Relaxed structures: Pm-3m Mg3NF3(100) on Pm-3m SrZrO3(100)

1 cell of Mg3NF3(100) on 1 of SrZrO3(100), with [001] along [010]; the film is strained by −1.0% and −1.0% in the plane and +0.7% along its normal. The learned potential PET-MAD placed the film on the substrate, for up to three pairs of terminations. DFT then relaxed up to 6 Å on each side of the interface, with the rest of the substrate held and the rest of the film rigid, and the same atoms of each slab alone.

The interface (15 F, 15 Mg, 5 N, 15 O, 5 Sr and 5 Zr atoms), relaxed in r2SCAN+rVV10:
60
Lattice="4.1398 0 0 0 4.1398 0 0 0 53.76" pbc="T T F"
O 2.052 2.053 6.987
Sr 0.012 0.011 7.298
Zr 2.069 2.069 9.013
O 4.137 2.063 9.07
O 2.067 4.137 9.069
O 2.069 2.069 11.145
Sr 0 4.137 11.205
O 2.07 0 13.2
O 0 2.07 13.2
Zr 2.07 2.07 13.2
Sr 0 0 15.27
O 2.07 2.07 15.27
O 2.07 0 17.34
O 0 2.07 17.34
Zr 2.07 2.07 17.34
Sr 0 0 19.41
O 2.07 2.07 19.41
O 0.002 2.036 21.478
Zr 2.07 2.072 21.47
O 2.075 4.131 21.476
O 2.075 2.032 23.543
Sr 4.134 0.063 23.593
O 2.072 0.006 25.616
O 0.001 2.069 25.614
Zr 2.07 2.085 25.587
Mg 2.071 0.007 27.767
Mg 0.001 2.074 27.767
N 2.071 2.076 27.806
F 0.001 0.005 27.896
F 2.071 0.006 29.901
F 0.002 2.075 29.901
Mg 2.072 2.076 29.915
F 0.002 0.007 32.016
Mg 2.072 0.007 32.013
Mg 0.002 2.077 32.013
N 2.072 2.076 32.017
F 2.072 0.007 34.127
F 0.003 2.077 34.127
Mg 2.072 2.077 34.127
F 0.003 0.007 36.233
Mg 2.072 0.007 36.233
Mg 0.003 2.077 36.233
N 2.072 2.077 36.233
F 2.072 0.007 38.339
F 0.003 2.077 38.339
Mg 2.072 2.077 38.339
F 0.003 0.007 40.445
Mg 2.072 0.007 40.445
Mg 0.003 2.077 40.445
N 2.072 2.077 40.445
F 2.068 0.006 42.551
F 0.001 2.075 42.551
Mg 2.071 2.075 42.552
F 4.139 0.005 44.641
Mg 2.068 0.004 44.679
N 2.069 2.074 44.653
Mg 4.139 2.074 44.679
Mg 2.069 2.073 46.716
F 2.067 0.005 46.786
F 4.138 2.074 46.785

The strained slab of Pm-3m Mg3NF3(100) alone (15 F, 15 Mg and 5 N atoms), relaxed in r2SCAN+rVV10:
35
Lattice="4.1398 0 0 0 4.1398 0 0 0 33.6" pbc="T T F"
F 0.003 0.007 7.195
Mg 2.073 0.007 7.417
Mg 0.003 2.077 7.416
N 2.073 2.077 7.45
F 2.073 0.007 9.543
F 0.004 2.077 9.543
Mg 2.074 2.077 9.551
F 0.005 0.008 11.659
Mg 2.074 0.008 11.664
Mg 0.004 2.078 11.664
N 2.074 2.078 11.662
F 2.076 0.008 13.775
F 0.006 2.078 13.775
Mg 2.076 2.078 13.775
F 0.006 0.008 15.881
Mg 2.076 0.008 15.881
Mg 0.006 2.078 15.881
N 2.076 2.078 15.881
F 2.076 0.008 17.987
F 0.006 2.078 17.987
Mg 2.076 2.078 17.987
F 0.006 0.008 20.093
Mg 2.076 0.008 20.093
Mg 0.006 2.078 20.093
N 2.076 2.078 20.093
F 2.071 0.007 22.199
F 0.004 2.077 22.199
Mg 2.074 2.077 22.2
F 0.002 0.006 24.289
Mg 2.071 0.006 24.327
Mg 0.002 2.076 24.327
N 2.072 2.076 24.3
F 2.07 0.006 26.434
F 0.001 2.075 26.433
Mg 2.072 2.074 26.364

The interface (15 F, 15 Mg, 5 N, 15 O, 5 Sr and 5 Zr atoms), relaxed in r2SCAN+rVV10:
60
Lattice="4.1398 0 0 0 4.1398 0 0 0 53.76" pbc="T T F"
O 0.002 2.064 7.064
Zr 2.068 2.065 7.05
O 2.075 4.136 7.063
Sr 4.132 4.134 8.884
O 2.075 2.068 9.004
O 0.004 2.07 11.09
Zr 2.071 2.069 11.095
O 2.084 4.139 11.092
Sr 0 0 13.141
O 2.07 2.07 13.141
O 2.07 0 15.211
O 0 2.07 15.211
Zr 2.07 2.07 15.211
Sr 0 0 17.281
O 2.07 2.07 17.281
O 2.07 0 19.351
O 0 2.07 19.351
Zr 2.07 2.07 19.351
Sr 4.121 0.081 21.394
O 2.089 2.001 21.415
O 0.015 1.984 23.48
Zr 2.075 2.073 23.502
O 2.107 4.109 23.48
Sr 4.116 0.108 25.423
O 2.104 1.957 25.541
F 0.024 1.992 27.461
Mg 2.09 2.023 27.469
F 2.1 4.077 27.463
Mg 0.024 2.008 29.575
N 2.094 2.01 29.58
F 0.025 4.078 29.554
Mg 2.095 4.081 29.574
F 0.025 2.009 31.686
Mg 2.095 2.01 31.688
F 2.095 4.08 31.686
Mg 0.025 2.01 33.799
N 2.095 2.01 33.799
F 0.025 4.08 33.799
Mg 2.095 4.08 33.799
F 0.025 2.01 35.905
Mg 2.095 2.01 35.905
F 2.095 4.08 35.905
Mg 0.025 2.01 38.011
N 2.095 2.01 38.011
F 0.025 4.08 38.011
Mg 2.095 4.08 38.011
F 0.025 2.01 40.117
Mg 2.095 2.01 40.117
F 2.095 4.08 40.117
Mg 0.025 2.008 42.23
N 2.095 2.01 42.222
F 0.021 4.078 42.214
Mg 2.093 4.079 42.23
F 0.022 2.008 44.336
Mg 2.091 2.008 44.343
F 2.09 4.079 44.335
N 2.089 2.007 46.441
Mg 0.019 2.008 46.489
Mg 2.09 4.077 46.487
F 0.021 4.079 46.718

The strained slab of Pm-3m Mg3NF3(100) alone (15 F, 15 Mg and 5 N atoms), relaxed in r2SCAN+rVV10:
35
Lattice="4.1398 0 0 0 4.1398 0 0 0 33.6" pbc="T T F"
F 0.028 2.011 7.149
F 2.1 4.079 7.149
Mg 2.098 2.009 7.249
Mg 0.029 2.01 9.28
N 2.099 2.01 9.299
F 0.028 4.08 9.302
Mg 2.098 4.08 9.28
F 0.03 2.01 11.398
Mg 2.099 2.01 11.404
F 2.099 4.08 11.398
Mg 0.03 2.011 13.511
N 2.1 2.011 13.511
F 0.03 4.081 13.511
Mg 2.1 4.081 13.511
F 0.03 2.011 15.617
Mg 2.1 2.011 15.617
F 2.1 4.081 15.617
Mg 0.03 2.011 17.723
N 2.1 2.011 17.723
F 0.03 4.081 17.723
Mg 2.1 4.081 17.723
F 0.03 2.011 19.829
Mg 2.1 2.011 19.829
F 2.1 4.081 19.829
Mg 0.03 2.009 21.943
N 2.099 2.01 21.934
F 0.026 4.079 21.926
Mg 2.098 4.079 21.943
F 0.027 2.009 24.048
F 2.095 4.079 24.047
Mg 2.096 2.008 24.055
Mg 0.024 2.009 26.202
N 2.094 2.008 26.153
Mg 2.095 4.078 26.199
F 0.026 4.079 26.43

The interface (15 F, 15 Mg, 5 N, 15 O, 5 Sr and 5 Zr atoms), relaxed in r2SCAN+rVV10:
60
Lattice="4.1398 0 0 0 4.1398 0 0 0 53.76" pbc="T T F"
O 2.052 2.053 6.79
Sr 0.012 0.011 7.1
Zr 2.069 2.069 8.815
O 4.137 2.063 8.872
O 2.067 4.137 8.871
O 2.069 2.069 10.947
Sr 0 4.137 11.007
O 2.07 0 13.002
O 0 2.07 13.002
Zr 2.07 2.07 13.002
Sr 0 0 15.072
O 2.07 2.07 15.072
O 2.07 0 17.142
O 0 2.07 17.142
Zr 2.07 2.07 17.142
Sr 0 0 19.212
O 2.07 2.07 19.212
O 2.042 0.002 21.219
Zr 2.074 2.067 21.269
O 4.133 2.078 21.322
O 2.023 2.092 23.35
Sr 0.073 4.106 23.39
O 2.128 0.016 25.067
Zr 2.106 2.053 25.351
O 0.037 2.115 25.661
F 2.104 2.159 27.604
Mg 0.035 2.188 27.733
F 0.036 0.106 27.809
Mg 0.036 0.11 29.815
N 0.035 2.179 29.843
F 2.106 0.108 29.862
Mg 2.105 2.177 29.881
F 0.036 0.11 31.959
Mg 0.036 2.18 31.958
F 2.106 2.18 31.959
Mg 0.037 0.11 34.069
F 2.107 0.11 34.069
N 0.037 2.18 34.069
Mg 2.107 2.18 34.069
F 0.037 0.11 36.175
Mg 0.037 2.18 36.175
F 2.107 2.18 36.175
Mg 0.037 0.11 38.281
F 2.107 0.11 38.281
N 0.037 2.18 38.281
Mg 2.107 2.18 38.281
F 0.037 0.11 40.387
Mg 0.037 2.18 40.387
F 2.107 2.18 40.387
Mg 0.034 0.109 42.5
F 2.103 0.108 42.483
N 0.036 2.179 42.492
Mg 2.106 2.178 42.5
F 0.031 0.108 44.605
Mg 0.032 2.178 44.612
F 2.103 2.178 44.605
N 0.03 2.177 46.711
Mg 0.032 0.107 46.757
Mg 2.101 2.178 46.759
F 2.103 0.109 46.988
